Relaxed crystal structures

CoC4 (P-3m1), relaxed in r2SCAN+rVV10:
{"group": "P-3m1", "cell": {"a": 2.501, "c": 7.235}, "sites": [["Co", "1a", 0, 0, 0], ["C", "2c", 0, 0, 0.2803], ["C", "2d", "1/3", "2/3", 0.2737]]}

CoC4 (P-3m1), relaxed in r2SCAN+rVV10:
{"group": "P-3m1", "cell": {"a": 2.459, "c": 138.037}, "sites": [["Co", "2d", "1/3", "2/3", 0.0074], ["Co", "2c", 0, 0, 0.022], ["Co", "2d", "2/3", "1/3", 0.0367], ["Co", "2d", "1/3", "2/3", 0.0514], ["Co", "2c", 0, 0, 0.0661], ["Co", "2d", "2/3", "1/3", 0.0807], ["Co", "2d", "1/3", "2/3", 0.0956], ["Co", "2c", 0, 0, 0.1096], ["C", "2c", 0, 0, 0.1256], ["C", "2d", "2/3", "1/3", 0.1255], ["C", "2c", 0, 0, 0.1494], ["C", "2d", "1/3", "2/3", 0.1494], ["C", "2c", 0, 0, 0.1735], ["C", "2d", "2/3", "1/3", 0.1735], ["C", "2c", 0, 0, 0.1977], ["C", "2d", "1/3", "2/3", 0.1977], ["C", "2c", 0, 0, 0.2218], ["C", "2d", "2/3", "1/3", 0.2218], ["C", "2c", 0, 0, 0.246], ["C", "2d", "1/3", "2/3", 0.246], ["C", "2c", 0, 0, 0.2702], ["C", "2d", "2/3", "1/3", 0.2702], ["C", "2c", 0, 0, 0.2944], ["C", "2d", "1/3", "2/3", 0.2944], ["C", "2c", 0, 0, 0.3186], ["C", "2d", "2/3", "1/3", 0.3186], ["C", "2c", 0, 0, 0.3428], ["C", "2d", "1/3", "2/3", 0.3428], ["C", "2c", 0, 0, 0.367], ["C", "2d", "2/3", "1/3", 0.367], ["C", "2c", 0, 0, 0.3912], ["C", "2d", "1/3", "2/3", 0.3912], ["C", "2c", 0, 0, 0.4153], ["C", "2d", "2/3", "1/3", 0.4153], ["C", "2c", 0, 0, 0.4395], ["C", "2d", "1/3", "2/3", 0.4395], ["C", "2c", 0, 0, 0.4637], ["C", "2d", "2/3", "1/3", 0.4637], ["C", "2c", 0, 0, 0.4879], ["C", "2d", "1/3", "2/3", 0.4879]]}

CoC4 (P-3m1), relaxed in r2SCAN+rVV10:
{"group": "P-3m1", "cell": {"a": 2.506, "c": 30.9}, "sites": [["Co", "1a", 0, 0, 0], ["Co", "2d", "1/3", "2/3", 0.0652], ["Co", "2d", "2/3", "1/3", 0.1282], ["C", "2d", "2/3", "1/3", 0.1928], ["C", "2d", "1/3", "2/3", 0.208], ["C", "2d", "1/3", "2/3", 0.259], ["C", "2c", 0, 0, 0.2754], ["C", "2c", 0, 0, 0.3255], ["C", "2d", "2/3", "1/3", 0.342], ["C", "2d", "2/3", "1/3", 0.3919], ["C", "2d", "1/3", "2/3", 0.4085], ["C", "2d", "1/3", "2/3", 0.4584], ["C", "2c", 0, 0, 0.4751]]}

CoC4 (Pmmm), relaxed in r2SCAN+rVV10:
{"group": "Pmmm", "cell": {"a": 2.526, "b": 4.323, "c": 3.631}, "sites": [["Co", "1c", 0, 0, 0.5], ["C", "2m", 0, 0.3315, 0], ["C", "2o", 0.5, 0.1683, 0]]}

CoC4 (C2/m), relaxed in r2SCAN+rVV10:
{"group": "C2/m", "cell": {"a": 6.148, "b": 2.479, "c": 5.122, "beta": 107.64}, "sites": [["Co", "2a", 0, 0, 0], ["C", "4i", 0.0852, 0, 0.6352], ["C", "4i", 0.3225, 0, 0.2367]]}

CoC4 (Fmmm), relaxed in r2SCAN+rVV10:
{"group": "Fmmm", "cell": {"a": 2.515, "b": 4.319, "c": 14.156}, "sites": [["Co", "4a", 0, 0, 0], ["C", "16m", 0, 0.1646, 0.1379]]}
